Relaxed surfaces of ZrHo2CaN4 (I-4m2)

Miller indices refer to the conventional cell with roughly a = 4.8 Å, c = 9.6 Å. A slab's termination, or an adsorbate's site, needn't be the most stable one. Unless it was free, the lattice is the bulk crystal's, which may come from another functional.

A (100) slab (5 Ca, 10 Ho, 20 N and 5 Zr atoms), relaxed in r2SCAN with the first 8 atoms held:
40
Lattice="4.7802 0 0 0 9.5893 0 0 0 24.9004" pbc="T T F"
Zr 0 0 12.45
N 0 2.226 12.45
Ca 2.39 2.397 12.45
Ho 0 4.795 12.45
N 2.39 4.851 12.45
Ho 2.39 7.192 12.45
N 0 7.363 12.45
N 2.39 9.533 12.45
Ca 2.39 2.349 7.562
N 0 7.231 7.582
N 0 2.1 7.688
Ho 0 4.88 7.695
Ho 2.39 7.228 7.718
N 2.39 9.512 7.836
Zr 0 0.024 7.861
N 2.39 4.85 7.875
N 0 0.053 10.031
Ho 0 2.417 10.044
N 2.39 2.57 10.04
N 0 4.745 10.003
Zr 2.39 4.755 9.993
N 2.39 7.114 10.025
Ca 0 7.174 10.065
Ho 2.39 9.585 10.085
Ca 0 7.174 14.835
Ho 2.39 9.585 14.816
N 0 0.053 14.869
Ho 0 2.417 14.857
N 2.39 2.57 14.861
N 0 4.745 14.897
Zr 2.39 4.755 14.907
N 2.39 7.114 14.876
Zr 0 0.024 17.04
N 2.39 4.85 17.025
N 2.39 9.512 17.065
N 0 2.1 17.212
Ho 0 4.88 17.205
Ho 2.39 7.228 17.182
Ca 2.39 2.349 17.339
N 0 7.231 17.319

A (001) slab (3 Ca, 6 Ho, 12 N and 3 Zr atoms), relaxed in r2SCAN with the first 8 atoms held:
24
Lattice="4.7802 0 0 0 4.7802 0 0 0 27.554" pbc="T T F"
N 2.39 2.39 12.465
Ca 2.39 0 12.636
Ho 0 2.39 12.636
N 0 0 12.807
Zr 0 0 15.033
N 0 2.39 14.977
Ho 2.39 2.39 15.033
N 2.39 0 15.089
Ca 0 2.39 7.738
Ho 2.39 0 7.845
N 0 0 7.892
N 2.39 2.39 8.089
N 2.39 0 10.127
Ho 0 0 10.15
Zr 2.39 2.39 10.188
N 0 2.39 10.306
N 0 0 17.392
Ho 2.39 0 17.432
Ca 0 2.39 17.428
N 2.39 2.39 17.695
Zr 2.39 2.39 19.703
Ho 0 0 19.795
N 2.39 0 19.786
N 0 2.39 19.898
